Relaxed structures from a DFT study of Al at the Σ13 (510)[001] symmetric tilt grain boundary in fcc Cu

They can include metastable forms and reference structures, such as a clean host or a free molecule. Learned potentials proposed many of the starting structures, and made any amorphous part.

A periodic cell (AlCu203), relaxed in r2SCAN with the first 36 atoms held:
204
Lattice="10.727 0 0 0 9.1162 0 0 0 24.288" pbc="T T T"
Cu 2.682 0.606 0
Cu 6.257 0.606 0
Cu 9.833 0.606 0
Cu 0.894 4.289 0
Cu 4.47 4.289 0
Cu 8.045 4.289 0
Cu 2.682 6.128 0
Cu 6.257 6.128 0
Cu 9.833 6.128 0
Cu 0.894 7.963 0
Cu 4.47 7.963 0
Cu 8.045 7.963 0
Cu 2.682 2.718 1.156
Cu 6.257 2.718 1.156
Cu 9.833 2.718 1.156
Cu 0.894 0.916 1.518
Cu 4.47 0.916 1.518
Cu 8.045 0.916 1.518
Cu 2.682 8.123 1.769
Cu 6.257 8.123 1.769
Cu 9.833 8.123 1.769
Cu 0.894 6.397 1.901
Cu 4.47 6.397 1.901
Cu 8.045 6.397 1.901
Cu 0.894 6.397 22.387
Cu 4.47 6.397 22.387
Cu 8.045 6.397 22.387
Cu 2.682 8.123 22.519
Cu 6.257 8.123 22.519
Cu 9.833 8.123 22.519
Cu 0.894 0.916 22.77
Cu 4.47 0.916 22.77
Cu 8.045 0.916 22.77
Cu 2.682 2.718 23.132
Cu 6.257 2.718 23.132
Cu 9.833 2.718 23.132
Cu 2.683 4.81 2.243
Cu 6.258 4.81 2.244
Cu 9.834 4.811 2.244
Cu 0.895 3.079 2.744
Cu 4.471 3.079 2.745
Cu 8.046 3.079 2.744
Cu 2.683 1.213 3.153
Cu 6.258 1.213 3.153
Cu 9.834 1.213 3.153
Cu 0.896 8.514 3.487
Cu 4.471 8.515 3.487
Cu 8.047 8.514 3.486
Cu 2.683 6.787 3.808
Cu 6.259 6.787 3.808
Cu 9.835 6.787 3.807
Cu 0.897 5.116 4.11
Cu 4.471 5.116 4.11
Cu 8.048 5.116 4.109
Cu 2.684 3.381 4.448
Cu 6.26 3.381 4.446
Cu 9.836 3.381 4.446
Cu 0.897 1.587 4.826
Cu 4.472 1.587 4.826
Cu 8.048 1.587 4.825
Cu 2.685 8.914 5.212
Cu 6.261 8.914 5.21
Cu 9.837 8.915 5.21
Cu 0.898 7.158 5.591
Cu 4.474 7.157 5.591
Cu 8.05 7.158 5.588
Cu 2.686 5.42 5.921
Cu 6.261 5.419 5.92
Cu 9.838 5.419 5.919
Cu 0.898 3.692 6.219
Cu 4.475 3.692 6.219
Cu 8.05 3.69 6.217
Cu 9.838 1.954 6.55
Cu 2.687 1.953 6.551
Cu 6.262 1.954 6.55
Cu 0.9 0.198 6.929
Cu 4.474 0.197 6.929
Cu 8.051 0.197 6.926
Cu 2.688 7.524 7.316
Cu 6.264 7.525 7.311
Cu 9.839 7.525 7.311
Cu 0.899 5.73 7.693
Cu 4.477 5.73 7.695
Cu 8.052 5.729 7.686
Cu 2.688 3.996 8.027
Cu 6.266 3.995 8.03
Cu 9.837 3.994 8.029
Cu 0.901 2.325 8.335
Cu 4.477 2.325 8.335
Cu 8.052 2.322 8.333
Cu 2.69 0.598 8.656
Cu 6.266 0.594 8.651
Cu 9.839 0.593 8.651
Cu 0.901 7.898 8.986
Cu 4.48 7.899 8.986
Cu 8.054 7.897 8.984
Cu 2.689 6.035 9.398
Cu 6.272 6.036 9.39
Cu 9.835 6.036 9.388
Cu 0.892 4.301 9.897
Cu 4.488 4.301 9.899
Cu 8.053 4.302 9.899
Cu 2.691 2.713 10.244
Cu 6.272 2.706 10.236
Cu 9.836 2.706 10.236
Cu 0.899 0.985 10.371
Cu 4.484 0.986 10.372
Cu 8.055 0.981 10.371
Cu 2.692 8.203 10.628
Cu 6.271 8.199 10.625
Cu 9.841 8.197 10.625
Cu 0.889 6.402 10.985
Cu 4.491 6.404 10.984
Cu 8.057 6.397 10.987
Cu 2.693 1.146 12.148
Cu 6.278 1.147 12.148
Cu 9.835 1.146 12.148
Cu 0.886 2.964 12.146
Cu 4.501 2.964 12.146
Cu 8.057 2.978 12.145
Al 2.695 4.824 12.142
Cu 6.286 4.818 12.116
Cu 9.826 4.823 12.14
Cu 0.899 8.512 12.149
Cu 4.487 8.514 12.149
Cu 8.056 8.505 12.149
Cu 0.889 6.401 13.306
Cu 4.504 6.402 13.306
Cu 8.054 6.395 13.302
Cu 2.694 8.2 13.666
Cu 6.274 8.2 13.673
Cu 9.841 8.196 13.671
Cu 0.9 0.986 13.922
Cu 4.484 0.988 13.922
Cu 8.056 0.982 13.924
Cu 2.693 2.715 14.046
Cu 6.275 2.709 14.053
Cu 9.837 2.709 14.053
Cu 0.895 4.302 14.393
Cu 4.492 4.302 14.394
Cu 8.056 4.303 14.391
Cu 2.694 6.033 14.89
Cu 6.277 6.037 14.908
Cu 9.835 6.035 14.903
Cu 0.903 7.899 15.305
Cu 4.481 7.901 15.306
Cu 8.056 7.896 15.31
Cu 2.69 0.598 15.635
Cu 6.267 0.596 15.642
Cu 9.841 0.594 15.641
Cu 0.901 2.326 15.957
Cu 4.477 2.327 15.957
Cu 8.053 2.325 15.959
Cu 2.689 3.994 16.263
Cu 6.268 3.994 16.263
Cu 9.84 3.994 16.262
Cu 0.902 5.731 16.596
Cu 4.478 5.731 16.597
Cu 8.055 5.729 16.608
Cu 2.69 7.525 16.972
Cu 6.266 7.527 16.979
Cu 9.841 7.526 16.979
Cu 0.902 0.199 17.362
Cu 4.475 0.2 17.363
Cu 8.052 0.199 17.366
Cu 2.687 1.952 17.74
Cu 6.262 1.953 17.742
Cu 9.839 1.953 17.741
Cu 0.899 3.691 18.072
Cu 4.475 3.691 18.073
Cu 8.05 3.69 18.076
Cu 2.687 5.421 18.366
Cu 6.262 5.42 18.37
Cu 9.841 5.419 18.37
Cu 0.9 7.159 18.698
Cu 4.474 7.159 18.698
Cu 8.05 7.159 18.702
Cu 2.686 8.912 19.079
Cu 6.261 8.913 19.08
Cu 9.838 8.913 19.08
Cu 0.897 1.586 19.466
Cu 4.472 1.587 19.466
Cu 8.048 1.587 19.467
Cu 2.684 3.381 19.84
Cu 6.26 3.381 19.843
Cu 9.836 3.381 19.843
Cu 0.897 5.117 20.179
Cu 4.471 5.117 20.178
Cu 8.047 5.117 20.18
Cu 2.685 6.785 20.482
Cu 6.259 6.786 20.482
Cu 9.836 6.786 20.482
Cu 0.897 8.514 20.803
Cu 4.471 8.514 20.803
Cu 8.047 8.514 20.803
Cu 2.683 1.213 21.136
Cu 6.259 1.213 21.136
Cu 9.834 1.213 21.136
Cu 0.895 3.08 21.544
Cu 4.47 3.08 21.543
Cu 8.046 3.08 21.544
Cu 2.681 4.81 22.047
Cu 6.256 4.81 22.046
Cu 9.833 4.81 22.046

A periodic cell (AlCu203), relaxed in r2SCAN with the first 36 atoms held:
204
Lattice="10.727 0 0 0 9.1162 0 0 0 24.288" pbc="T T T"
Cu 2.682 0.606 0
Cu 6.257 0.606 0
Cu 9.833 0.606 0
Cu 0.894 4.289 0
Cu 4.47 4.289 0
Cu 8.045 4.289 0
Cu 2.682 6.128 0
Cu 6.257 6.128 0
Cu 9.833 6.128 0
Cu 0.894 7.963 0
Cu 4.47 7.963 0
Cu 8.045 7.963 0
Cu 2.682 2.718 1.156
Cu 6.257 2.718 1.156
Cu 9.833 2.718 1.156
Cu 0.894 0.916 1.518
Cu 4.47 0.916 1.518
Cu 8.045 0.916 1.518
Cu 2.682 8.123 1.769
Cu 6.257 8.123 1.769
Cu 9.833 8.123 1.769
Cu 0.894 6.397 1.901
Cu 4.47 6.397 1.901
Cu 8.045 6.397 1.901
Cu 0.894 6.397 22.387
Cu 4.47 6.397 22.387
Cu 8.045 6.397 22.387
Cu 2.682 8.123 22.519
Cu 6.257 8.123 22.519
Cu 9.833 8.123 22.519
Cu 0.894 0.916 22.77
Cu 4.47 0.916 22.77
Cu 8.045 0.916 22.77
Cu 2.682 2.718 23.132
Cu 6.257 2.718 23.132
Cu 9.833 2.718 23.132
Cu 2.682 4.81 2.244
Cu 6.258 4.81 2.243
Cu 9.834 4.81 2.243
Cu 0.895 3.078 2.745
Cu 4.471 3.079 2.744
Cu 8.047 3.079 2.744
Cu 2.682 1.213 3.153
Cu 6.259 1.213 3.152
Cu 9.834 1.213 3.153
Cu 0.895 8.514 3.486
Cu 4.471 8.515 3.486
Cu 8.047 8.514 3.486
Cu 2.683 6.787 3.807
Cu 6.259 6.786 3.806
Cu 9.835 6.787 3.806
Cu 0.896 5.116 4.108
Cu 4.472 5.116 4.108
Cu 8.048 5.116 4.108
Cu 2.684 3.38 4.447
Cu 6.26 3.381 4.445
Cu 9.835 3.38 4.447
Cu 0.897 1.586 4.827
Cu 4.473 1.586 4.824
Cu 8.048 1.585 4.823
Cu 2.685 8.913 5.212
Cu 6.261 8.914 5.21
Cu 9.838 8.913 5.211
Cu 0.898 7.157 5.589
Cu 4.474 7.158 5.587
Cu 8.05 7.158 5.587
Cu 2.687 5.42 5.918
Cu 6.262 5.419 5.917
Cu 9.837 5.42 5.918
Cu 0.899 3.693 6.218
Cu 4.476 3.691 6.216
Cu 8.049 3.69 6.216
Cu 6.262 1.953 6.546
Cu 9.837 1.952 6.55
Cu 2.688 1.952 6.55
Cu 0.9 0.195 6.931
Cu 4.474 0.197 6.926
Cu 8.051 0.197 6.926
Cu 2.688 7.524 7.314
Cu 6.264 7.526 7.309
Cu 9.84 7.524 7.315
Cu 0.9 5.731 7.691
Cu 4.478 5.731 7.686
Cu 8.05 5.731 7.686
Cu 2.693 3.997 8.025
Cu 6.263 3.995 8.027
Cu 9.835 3.996 8.024
Cu 0.902 2.321 8.325
Cu 4.479 2.323 8.332
Cu 8.051 2.323 8.331
Cu 6.265 0.595 8.647
Cu 2.692 0.593 8.657
Cu 9.839 0.593 8.657
Cu 0.903 7.895 8.992
Cu 4.479 7.897 8.983
Cu 8.053 7.895 8.983
Cu 2.696 6.033 9.395
Cu 6.266 6.038 9.385
Cu 9.835 6.031 9.396
Cu 0.902 4.306 9.873
Cu 4.486 4.305 9.893
Cu 8.045 4.305 9.892
Cu 2.7 2.715 10.234
Cu 6.266 2.709 10.238
Cu 9.833 2.716 10.233
Cu 0.904 0.982 10.371
Cu 4.484 0.983 10.371
Cu 8.05 0.983 10.371
Cu 2.698 8.191 10.631
Cu 6.268 8.201 10.618
Cu 9.839 8.189 10.63
Cu 0.903 6.389 10.986
Cu 4.491 6.399 10.986
Cu 8.043 6.397 10.986
Cu 2.708 1.141 12.148
Cu 6.269 1.149 12.148
Cu 9.83 1.141 12.147
Al 0.906 3.011 12.143
Cu 4.489 2.983 12.146
Cu 8.048 2.986 12.146
Cu 6.268 4.824 12.13
Cu 2.733 4.855 12.133
Cu 9.804 4.854 12.133
Cu 0.906 8.501 12.148
Cu 4.491 8.505 12.149
Cu 8.046 8.503 12.149
Cu 0.907 6.388 13.303
Cu 4.497 6.397 13.304
Cu 8.044 6.395 13.303
Cu 2.699 8.19 13.665
Cu 6.27 8.2 13.678
Cu 9.84 8.188 13.664
Cu 0.905 0.983 13.922
Cu 4.485 0.982 13.925
Cu 8.052 0.983 13.924
Cu 2.703 2.717 14.057
Cu 6.269 2.711 14.053
Cu 9.835 2.718 14.055
Cu 0.907 4.307 14.419
Cu 4.491 4.307 14.399
Cu 8.048 4.306 14.398
Cu 2.701 6.033 14.896
Cu 6.27 6.038 14.909
Cu 9.838 6.031 14.895
Cu 0.904 7.895 15.299
Cu 4.481 7.896 15.309
Cu 8.056 7.894 15.309
Cu 2.692 0.594 15.634
Cu 6.267 0.596 15.645
Cu 9.84 0.594 15.634
Cu 0.901 2.322 15.966
Cu 4.479 2.325 15.96
Cu 8.052 2.325 15.96
Cu 2.694 3.996 16.268
Cu 6.267 3.994 16.265
Cu 9.838 3.996 16.267
Cu 0.902 5.734 16.601
Cu 4.48 5.731 16.607
Cu 8.053 5.731 16.606
Cu 2.69 7.525 16.975
Cu 6.266 7.526 16.981
Cu 9.843 7.524 16.974
Cu 0.901 0.195 17.359
Cu 4.475 0.199 17.364
Cu 8.053 0.198 17.364
Cu 2.688 1.951 17.741
Cu 6.263 1.953 17.745
Cu 9.838 1.951 17.741
Cu 0.899 3.692 18.074
Cu 4.476 3.69 18.077
Cu 8.05 3.69 18.076
Cu 2.688 5.421 18.371
Cu 6.263 5.42 18.372
Cu 9.839 5.421 18.37
Cu 0.9 7.159 18.701
Cu 4.474 7.16 18.702
Cu 8.052 7.159 18.702
Cu 2.686 8.912 19.079
Cu 6.262 8.913 19.08
Cu 9.839 8.912 19.078
Cu 0.897 1.585 19.464
Cu 4.472 1.586 19.468
Cu 8.048 1.586 19.468
Cu 2.684 3.38 19.842
Cu 6.26 3.38 19.845
Cu 9.836 3.38 19.842
Cu 0.896 5.117 20.18
Cu 4.471 5.117 20.181
Cu 8.048 5.117 20.181
Cu 2.684 6.785 20.483
Cu 6.26 6.786 20.483
Cu 9.836 6.785 20.483
Cu 0.896 8.514 20.804
Cu 4.472 8.515 20.804
Cu 8.047 8.514 20.804
Cu 2.683 1.213 21.136
Cu 6.258 1.213 21.137
Cu 9.835 1.213 21.136
Cu 0.895 3.079 21.543
Cu 4.469 3.079 21.544
Cu 8.046 3.08 21.544
Cu 2.68 4.81 22.047
Cu 6.257 4.81 22.047
Cu 9.833 4.809 22.047

A periodic cell (AlCu203), relaxed in r2SCAN with the first 36 atoms held:
204
Lattice="10.727 0 0 0 9.1162 0 0 0 24.288" pbc="T T T"
Cu 2.682 0.606 0
Cu 6.257 0.606 0
Cu 9.833 0.606 0
Cu 0.894 4.289 0
Cu 4.47 4.289 0
Cu 8.045 4.289 0
Cu 2.682 6.128 0
Cu 6.257 6.128 0
Cu 9.833 6.128 0
Cu 0.894 7.963 0
Cu 4.47 7.963 0
Cu 8.045 7.963 0
Cu 2.682 2.718 1.156
Cu 6.257 2.718 1.156
Cu 9.833 2.718 1.156
Cu 0.894 0.916 1.518
Cu 4.47 0.916 1.518
Cu 8.045 0.916 1.518
Cu 2.682 8.123 1.769
Cu 6.257 8.123 1.769
Cu 9.833 8.123 1.769
Cu 0.894 6.397 1.901
Cu 4.47 6.397 1.901
Cu 8.045 6.397 1.901
Cu 0.894 6.397 22.387
Cu 4.47 6.397 22.387
Cu 8.045 6.397 22.387
Cu 2.682 8.123 22.519
Cu 6.257 8.123 22.519
Cu 9.833 8.123 22.519
Cu 0.894 0.916 22.77
Cu 4.47 0.916 22.77
Cu 8.045 0.916 22.77
Cu 2.682 2.718 23.132
Cu 6.257 2.718 23.132
Cu 9.833 2.718 23.132
Cu 2.682 4.811 2.243
Cu 6.258 4.81 2.243
Cu 9.834 4.81 2.242
Cu 0.895 3.079 2.746
Cu 4.47 3.079 2.747
Cu 8.046 3.079 2.744
Cu 2.683 1.213 3.155
Cu 6.258 1.213 3.153
Cu 9.835 1.213 3.152
Cu 0.896 8.515 3.487
Cu 4.47 8.515 3.487
Cu 8.046 8.516 3.486
Cu 2.683 6.787 3.806
Cu 6.258 6.787 3.805
Cu 9.835 6.788 3.805
Cu 0.895 5.117 4.109
Cu 4.472 5.117 4.109
Cu 8.048 5.117 4.106
Cu 2.684 3.382 4.449
Cu 6.26 3.381 4.446
Cu 9.835 3.38 4.446
Cu 0.896 1.586 4.828
Cu 4.473 1.587 4.828
Cu 8.048 1.586 4.823
Cu 2.686 8.913 5.215
Cu 6.26 8.915 5.211
Cu 9.838 8.915 5.21
Cu 0.898 7.159 5.59
Cu 4.473 7.158 5.59
Cu 8.049 7.16 5.585
Cu 2.686 5.421 5.918
Cu 6.264 5.422 5.915
Cu 9.835 5.422 5.915
Cu 0.895 3.693 6.219
Cu 4.477 3.694 6.219
Cu 8.05 3.69 6.215
Cu 2.687 1.953 6.55
Cu 9.836 1.953 6.55
Cu 6.264 1.953 6.55
Cu 0.9 0.196 6.934
Cu 4.474 0.197 6.934
Cu 8.05 0.197 6.926
Cu 2.688 7.52 7.319
Cu 6.265 7.528 7.31
Cu 9.838 7.527 7.31
Cu 0.894 5.734 7.69
Cu 4.482 5.734 7.69
Cu 8.052 5.736 7.683
Cu 2.687 4.005 8.022
Cu 6.275 4 8.025
Cu 9.828 3.999 8.025
Cu 0.893 2.327 8.335
Cu 4.485 2.327 8.335
Cu 8.052 2.321 8.336
Cu 2.69 0.59 8.663
Cu 6.266 0.593 8.655
Cu 9.839 0.593 8.656
Cu 0.901 7.894 8.994
Cu 4.48 7.896 8.994
Cu 8.054 7.902 8.988
Cu 2.69 6.027 9.404
Cu 9.829 6.047 9.391
Cu 6.278 6.051 9.389
Cu 0.859 4.317 9.888
Cu 4.523 4.319 9.887
Cu 8.052 4.309 9.898
Cu 6.282 2.705 10.244
Cu 9.826 2.708 10.245
Al 2.692 2.755 10.268
Cu 0.895 0.982 10.384
Cu 4.489 0.982 10.383
Cu 8.055 0.979 10.38
Cu 2.692 8.186 10.641
Cu 6.272 8.2 10.633
Cu 9.84 8.198 10.634
Cu 0.894 6.396 10.994
Cu 4.489 6.397 10.994
Cu 8.055 6.399 10.995
Cu 6.282 4.825 12.137
Cu 9.832 4.824 12.131
Cu 2.693 1.142 12.163
Cu 6.273 1.147 12.159
Cu 9.839 1.146 12.158
Cu 0.89 2.993 12.16
Cu 4.496 2.994 12.16
Cu 8.056 2.98 12.152
Cu 2.691 4.839 12.195
Cu 0.899 8.502 12.159
Cu 4.487 8.503 12.159
Cu 8.056 8.505 12.158
Cu 0.893 6.388 13.307
Cu 4.494 6.389 13.308
Cu 8.06 6.391 13.307
Cu 2.694 8.184 13.668
Cu 6.274 8.191 13.677
Cu 9.841 8.191 13.677
Cu 0.901 0.986 13.924
Cu 4.485 0.986 13.925
Cu 8.056 0.984 13.93
Cu 2.692 2.713 14.061
Cu 6.272 2.712 14.058
Cu 9.841 2.712 14.057
Cu 0.902 4.3 14.402
Cu 4.486 4.301 14.404
Cu 8.057 4.301 14.397
Cu 2.693 6.025 14.891
Cu 6.274 6.031 14.904
Cu 9.84 6.031 14.905
Cu 0.905 7.895 15.304
Cu 4.48 7.895 15.305
Cu 8.056 7.894 15.312
Cu 2.69 0.593 15.633
Cu 6.267 0.595 15.642
Cu 9.842 0.594 15.642
Cu 0.901 2.324 15.961
Cu 4.478 2.324 15.962
Cu 8.054 2.325 15.964
Cu 2.69 3.994 16.266
Cu 6.268 3.993 16.267
Cu 9.841 3.993 16.266
Cu 0.904 5.73 16.601
Cu 4.478 5.73 16.601
Cu 8.054 5.728 16.606
Cu 2.691 7.522 16.973
Cu 6.264 7.523 16.978
Cu 9.843 7.524 16.979
Cu 0.902 0.196 17.362
Cu 4.475 0.196 17.362
Cu 8.052 0.197 17.365
Cu 2.688 1.95 17.741
Cu 6.263 1.951 17.745
Cu 9.839 1.951 17.744
Cu 0.9 3.69 18.075
Cu 4.475 3.69 18.075
Cu 8.05 3.69 18.078
Cu 2.688 5.419 18.37
Cu 6.262 5.419 18.371
Cu 9.84 5.419 18.371
Cu 0.901 7.158 18.701
Cu 4.474 7.158 18.701
Cu 8.051 7.158 18.702
Cu 2.687 8.911 19.079
Cu 6.261 8.912 19.079
Cu 9.838 8.912 19.08
Cu 0.897 1.585 19.467
Cu 4.472 1.585 19.466
Cu 8.048 1.585 19.468
Cu 2.685 3.379 19.842
Cu 6.26 3.38 19.844
Cu 9.836 3.38 19.844
Cu 0.897 5.116 20.18
Cu 4.471 5.116 20.18
Cu 8.047 5.116 20.181
Cu 2.685 6.785 20.483
Cu 6.26 6.785 20.482
Cu 9.836 6.785 20.483
Cu 0.897 8.514 20.804
Cu 4.472 8.514 20.804
Cu 8.047 8.514 20.803
Cu 2.683 1.212 21.136
Cu 6.258 1.212 21.136
Cu 9.834 1.212 21.137
Cu 0.895 3.079 21.544
Cu 4.47 3.079 21.543
Cu 8.046 3.079 21.544
Cu 2.681 4.809 22.047
Cu 6.256 4.809 22.047
Cu 9.832 4.81 22.047

A periodic cell (AlCu203), relaxed in r2SCAN with the first 36 atoms held:
204
Lattice="10.727 0 0 0 9.1162 0 0 0 24.288" pbc="T T T"
Cu 2.682 0.606 0
Cu 6.257 0.606 0
Cu 9.833 0.606 0
Cu 0.894 4.289 0
Cu 4.47 4.289 0
Cu 8.045 4.289 0
Cu 2.682 6.128 0
Cu 6.257 6.128 0
Cu 9.833 6.128 0
Cu 0.894 7.963 0
Cu 4.47 7.963 0
Cu 8.045 7.963 0
Cu 2.682 2.718 1.156
Cu 6.257 2.718 1.156
Cu 9.833 2.718 1.156
Cu 0.894 0.916 1.518
Cu 4.47 0.916 1.518
Cu 8.045 0.916 1.518
Cu 2.682 8.123 1.769
Cu 6.257 8.123 1.769
Cu 9.833 8.123 1.769
Cu 0.894 6.397 1.901
Cu 4.47 6.397 1.901
Cu 8.045 6.397 1.901
Cu 0.894 6.397 22.387
Cu 4.47 6.397 22.387
Cu 8.045 6.397 22.387
Cu 2.682 8.123 22.519
Cu 6.257 8.123 22.519
Cu 9.833 8.123 22.519
Cu 0.894 0.916 22.77
Cu 4.47 0.916 22.77
Cu 8.045 0.916 22.77
Cu 2.682 2.718 23.132
Cu 6.257 2.718 23.132
Cu 9.833 2.718 23.132
Cu 2.682 4.811 2.244
Cu 6.258 4.81 2.244
Cu 9.833 4.811 2.244
Cu 0.895 3.079 2.746
Cu 4.47 3.079 2.744
Cu 8.047 3.079 2.743
Cu 2.683 1.214 3.153
Cu 6.258 1.213 3.153
Cu 9.834 1.214 3.153
Cu 0.895 8.514 3.486
Cu 4.471 8.514 3.485
Cu 8.047 8.515 3.485
Cu 2.683 6.786 3.808
Cu 6.259 6.786 3.805
Cu 9.833 6.786 3.808
Cu 0.896 5.117 4.11
Cu 4.472 5.115 4.11
Cu 8.047 5.115 4.109
Cu 2.686 3.382 4.448
Cu 6.26 3.38 4.444
Cu 9.834 3.381 4.448
Cu 0.897 1.587 4.826
Cu 4.473 1.587 4.824
Cu 8.047 1.586 4.825
Cu 2.686 8.914 5.209
Cu 6.261 8.913 5.208
Cu 9.835 8.914 5.209
Cu 0.897 7.158 5.588
Cu 4.476 7.157 5.587
Cu 8.047 7.157 5.587
Cu 2.688 5.419 5.923
Cu 6.262 5.418 5.918
Cu 9.834 5.419 5.923
Cu 0.898 3.692 6.218
Cu 4.477 3.69 6.219
Cu 8.046 3.69 6.219
Cu 6.262 1.952 6.55
Cu 2.689 1.952 6.551
Cu 9.834 1.952 6.551
Cu 0.899 0.197 6.925
Cu 4.478 0.195 6.926
Cu 8.047 0.194 6.926
Cu 2.691 7.528 7.31
Cu 6.263 7.523 7.313
Cu 9.836 7.527 7.311
Cu 0.899 5.738 7.69
Cu 4.479 5.732 7.69
Cu 8.048 5.732 7.69
Cu 2.695 3.993 8.034
Cu 6.263 3.996 8.032
Cu 9.832 3.993 8.034
Cu 0.901 2.317 8.332
Cu 4.484 2.319 8.336
Cu 8.044 2.319 8.336
Cu 2.697 0.594 8.653
Cu 6.264 0.59 8.654
Cu 9.833 0.593 8.653
Cu 0.902 7.917 8.987
Cu 4.481 7.899 8.99
Cu 8.051 7.897 8.99
Cu 6.264 6.035 9.401
Cu 2.696 6.055 9.389
Cu 9.835 6.051 9.393
Al 0.904 4.295 9.948
Cu 4.481 4.305 9.9
Cu 8.049 4.306 9.9
Cu 2.719 2.69 10.245
Cu 6.267 2.714 10.248
Cu 9.815 2.692 10.246
Cu 0.903 0.994 10.382
Cu 4.496 0.979 10.381
Cu 8.039 0.977 10.381
Cu 2.697 8.216 10.634
Cu 6.268 8.193 10.635
Cu 9.838 8.212 10.635
Cu 0.905 6.434 10.991
Cu 4.475 6.398 10.993
Cu 8.056 6.398 10.993
Cu 6.268 4.828 12.126
Cu 9.852 4.819 12.147
Cu 2.706 1.149 12.161
Cu 6.269 1.149 12.159
Cu 9.83 1.147 12.161
Cu 0.904 2.959 12.171
Cu 4.486 2.986 12.155
Cu 8.05 2.986 12.155
Cu 2.681 4.816 12.163
Cu 0.905 8.527 12.159
Cu 4.486 8.504 12.159
Cu 8.051 8.503 12.16
Cu 0.903 6.402 13.308
Cu 4.484 6.389 13.305
Cu 8.057 6.388 13.304
Cu 2.694 8.194 13.672
Cu 6.269 8.191 13.678
Cu 9.844 8.193 13.672
Cu 0.904 0.991 13.932
Cu 4.485 0.985 13.929
Cu 8.052 0.984 13.93
Cu 2.696 2.715 14.057
Cu 6.269 2.714 14.057
Cu 9.84 2.715 14.056
Cu 0.905 4.304 14.398
Cu 4.483 4.302 14.398
Cu 8.056 4.302 14.398
Cu 2.693 6.03 14.895
Cu 6.269 6.031 14.9
Cu 9.842 6.03 14.897
Cu 0.904 7.899 15.308
Cu 4.479 7.895 15.307
Cu 8.056 7.894 15.307
Cu 2.692 0.596 15.64
Cu 6.266 0.595 15.644
Cu 9.841 0.596 15.64
Cu 0.902 2.327 15.963
Cu 4.478 2.326 15.963
Cu 8.053 2.326 15.962
Cu 2.691 3.995 16.265
Cu 6.266 3.994 16.265
Cu 9.841 3.994 16.264
Cu 0.902 5.731 16.6
Cu 4.478 5.73 16.602
Cu 8.054 5.729 16.603
Cu 2.69 7.524 16.975
Cu 6.266 7.524 16.976
Cu 9.841 7.524 16.976
Cu 0.901 0.198 17.364
Cu 4.475 0.198 17.364
Cu 8.052 0.198 17.364
Cu 2.688 1.952 17.743
Cu 6.263 1.952 17.744
Cu 9.839 1.952 17.743
Cu 0.899 3.692 18.075
Cu 4.475 3.691 18.076
Cu 8.05 3.691 18.076
Cu 2.687 5.42 18.369
Cu 6.263 5.42 18.371
Cu 9.84 5.42 18.369
Cu 0.9 7.159 18.7
Cu 4.474 7.159 18.701
Cu 8.051 7.159 18.701
Cu 2.686 8.912 19.079
Cu 6.261 8.912 19.079
Cu 9.838 8.912 19.08
Cu 0.897 1.586 19.468
Cu 4.472 1.586 19.467
Cu 8.048 1.585 19.468
Cu 2.684 3.381 19.843
Cu 6.26 3.38 19.844
Cu 9.836 3.381 19.843
Cu 0.896 5.117 20.18
Cu 4.471 5.117 20.18
Cu 8.048 5.117 20.18
Cu 2.685 6.785 20.482
Cu 6.26 6.785 20.482
Cu 9.836 6.785 20.482
Cu 0.896 8.514 20.805
Cu 4.472 8.514 20.803
Cu 8.047 8.514 20.804
Cu 2.683 1.212 21.136
Cu 6.258 1.212 21.136
Cu 9.835 1.212 21.136
Cu 0.894 3.08 21.544
Cu 4.47 3.079 21.544
Cu 8.046 3.079 21.544
Cu 2.681 4.81 22.047
Cu 6.257 4.81 22.047
Cu 9.832 4.81 22.047
